Relaxed crystal structures

Li2NiTiO4 (I-4m2), relaxed in r2SCAN:
{"group": "I-4m2", "cell": {"a": 4.044, "c": 8.437}, "sites": [["Ni", "2a", 0, 0, 0], ["Li", "2b", 0, 0, 0.5], ["Ti", "2c", 0, 0.5, 0.25], ["Li", "2d", 0, 0.5, 0.75], ["O", "4e", 0, 0, 0.2462], ["O", "4f", 0, 0.5, 0.0223]]}

LiNi2FeO4 (I4/mmm), relaxed in r2SCAN:
{"group": "I4/mmm", "cell": {"a": 4.117, "c": 8.342}, "sites": [["Fe", "2a", 0, 0, 0], ["Li", "2b", 0, 0, 0.5], ["Ni", "4d", 0, 0.5, 0.25], ["O", "4c", 0, 0.5, 0], ["O", "4e", 0, 0, 0.2408]]}

Li4Mn4NiAs4 (P4mm), relaxed in r2SCAN:
{"group": "P4mm", "cell": {"a": 5.969, "c": 6.12}, "sites": [["Mn", "4d", 0.254, 0.254, 0], ["Li", "4d", 0.2503, 0.2503, 0.4957], ["As", "1a", 0, 0, 0.2362], ["As", "1b", 0.5, 0.5, 0.2386], ["As", "2c", 0.5, 0, 0.7575], ["Ni", "1a", 0, 0, 0.7932]]}

Li4Mn4NiAs4 (Cm), relaxed in r2SCAN:
{"group": "Cm", "cell": {"a": 8.395, "b": 8.46, "c": 6.062, "beta": 94.6}, "sites": [["Mn", "2a", 0, 0, 0], ["Mn", "2a", 0.5045, 0, -0.0117], ["Mn", "4b", 0.2549, 0.2571, -0.0152], ["Ni", "2a", -0.0928, 0, 0.5978], ["Li", "2a", 0.5212, 0, 0.4883], ["Li", "4b", 0.2356, 0.2535, 0.4586], ["Li", "2a", 0.2164, 0, 0.6803], ["As", "2a", 0.2667, 0, 0.22], ["As", "2a", 0.766, 0, 0.2365], ["As", "4b", -0.0079, 0.2489, 0.7388]]}

LiNi2FeO4 (P4/mmm), relaxed in r2SCAN:
{"group": "P4/mmm", "cell": {"a": 4.089, "c": 4.173}, "sites": [["Li", "1a", 0, 0, 0], ["Fe", "1c", 0.5, 0.5, 0], ["Ni", "2e", 0, 0.5, 0.5], ["O", "2f", 0, 0.5, 0], ["O", "1b", 0, 0, 0.5], ["O", "1d", 0.5, 0.5, 0.5]]}

LiFeO2 (I41/amd), relaxed in r2SCAN:
{"group": "I4_1/amd", "origin": 1, "cell": {"a": 4.034, "c": 8.725}, "sites": [["Fe", "4a", 0, 0, 0], ["Li", "4b", 0, 0, 0.5], ["O", "8e", 0, 0, 0.2317]]}

Li4NiFe3O8 (Cm), relaxed in r2SCAN:
{"group": "Cm", "cell": {"a": 10.073, "b": 6.239, "c": 5.467, "beta": 90}, "sites": [["Ni", "2a", 0, 0, 0.335], ["Fe", "2a", 0.4986, 0, 0.3364], ["Fe", "2a", 0.2488, 0, 0.675], ["Fe", "2a", 0.7511, 0, 0.6742], ["Li", "4b", -0.0017, 0.2488, 0.8387], ["Li", "4b", 0.2466, 0.2507, 0.1738], ["O", "2a", 0.1832, 0, 0.3551], ["O", "2a", 0.6826, 0, 0.3571], ["O", "2a", 0.4333, 0, 0.6568], ["O", "2a", 0.9351, 0, 0.654], ["O", "4b", 0.1948, 0.2509, 0.8309], ["O", "4b", 0.4441, 0.2506, 0.1826]]}

Li4NiFe3O8 (Cm), relaxed in r2SCAN+U:
{"group": "Cm", "cell": {"a": 10.064, "b": 6.276, "c": 5.49, "beta": 90.06}, "sites": [["Ni", "2a", 0, 0, 0.335], ["Fe", "2a", 0.4985, 0, 0.3376], ["Fe", "2a", 0.2478, 0, 0.6773], ["Fe", "2a", 0.7516, 0, 0.6758], ["Li", "4b", -0.0016, 0.2491, 0.8402], ["Li", "4b", 0.2464, 0.2515, 0.1744], ["O", "2a", 0.1839, 0, 0.3545], ["O", "2a", 0.6841, 0, 0.3566], ["O", "2a", 0.4342, 0, 0.6594], ["O", "2a", 0.9377, 0, 0.6544], ["O", "4b", 0.1946, 0.2513, 0.8334], ["O", "4b", 0.4439, 0.2522, 0.1828]]}

Li2NiFeO4 (P21), relaxed in r2SCAN:
{"group": "P2_1", "cell": {"a": 6.315, "b": 5.023, "c": 5.41, "beta": 89.96}, "sites": [["Ni", "2a", 0.1247, 0, 0.0823], ["Fe", "2a", 0.3715, 0.0041, 0.5834], ["Li", "2a", 0.123, 0.498, 0.4153], ["Li", "2a", 0.3736, 0.498, 0.9187], ["O", "2a", 0.1359, 0.8934, 0.4064], ["O", "2a", 0.3623, 0.8938, 0.9087], ["O", "2a", 0.1128, 0.3678, 0.0729], ["O", "2a", 0.3867, 0.374, 0.571]]}
